Crystal record: Bi4As2SeS3 (Cm)

Bi4As2SeS3 was derived from Bi2AsS2 (C2/m; itself a constructed crystal) by replacing 25% of the S by Se in an ordered pattern.

Method
Structure relaxed by r2SCAN in our DFT code. Also run on that structure: the hybrid HSE06 (VASP). Relaxed separately: PBEsol (our DFT code).

Computing times, on virtual CPUs of a shared AMD EPYC server
Method | k-points | One run
r2SCAN (our DFT code) | 7×7×2 | 2.4 min on 1 CPU
PBEsol (our DFT code) | 7×7×2 | 82 s on 1 CPU
HSE06 (VASP) | 4×4×1 | not given
PBEsol0 (our DFT code) | 5×5×2 | 2.7 min on 2 CPUs
One run is the wall time to compute the 10-atom cell from scratch, at fixed geometry with those k-points, plus any analysis of its bands, orbitals and charges, which differs between methods. Semilocal runs correct the energies, forces and stresses of PBEsol0 (our DFT code) for a coarse k-mesh, and a single run's time leaves them out.

Spin-orbit coupling is left out of the properties listed below, though the crystal holds Bi. The formation energy's elemental references include the S8 molecule.

Structure
The crystal is monoclinic (Cm). Its primitive cell in fractional coordinates:
a, b, c = 5.913, 5.913, 12.964 Å; α, β, γ = 111.31°, 111.31°, 40.48°
Se 0.3412 0.3412 0.4197
S 0.6702 0.6702 0.5751
S 0.4689 0.4689 0.7645
S 0.5292 0.5292 0.2389
As 0.1098 0.1098 0.0079
As 0.8838 0.8838 0.9905
Bi 0.0906 0.0906 0.3974
Bi 0.912 0.912 0.6074
Bi 0.2769 0.2769 0.8358
Bi 0.7174 0.7174 0.1627

Stability
At 0 K, r2SCAN finds no imaginary vibration at the zone centre. Its r2SCAN energy of mixing from Bi2AsS2 and Bi2AsSe2 in the C2/m structure is +4 meV/atom.

Properties
Method | Band gap (eV) | Formation energy (eV/atom) | Volume per atom (Å³) | Bulk modulus (GPa)
r2SCAN | 0.42 | −0.285 | 27.13 | n/a
HSE06 | 0.62 | n/a | n/a | n/a
PBEsol | 0.06 | −0.237 | 25.32 | 40

In r2SCAN the gap is indirect; the valence edge is mainly As p and Bi p; the conduction edge is mainly Bi p. The hybrid PBEsol0 in our DFT code disagrees on the band gap, giving 1.13 eV. The machine-learned potential SevenNet-l3i5 disagrees on the bulk modulus, giving 18 GPa.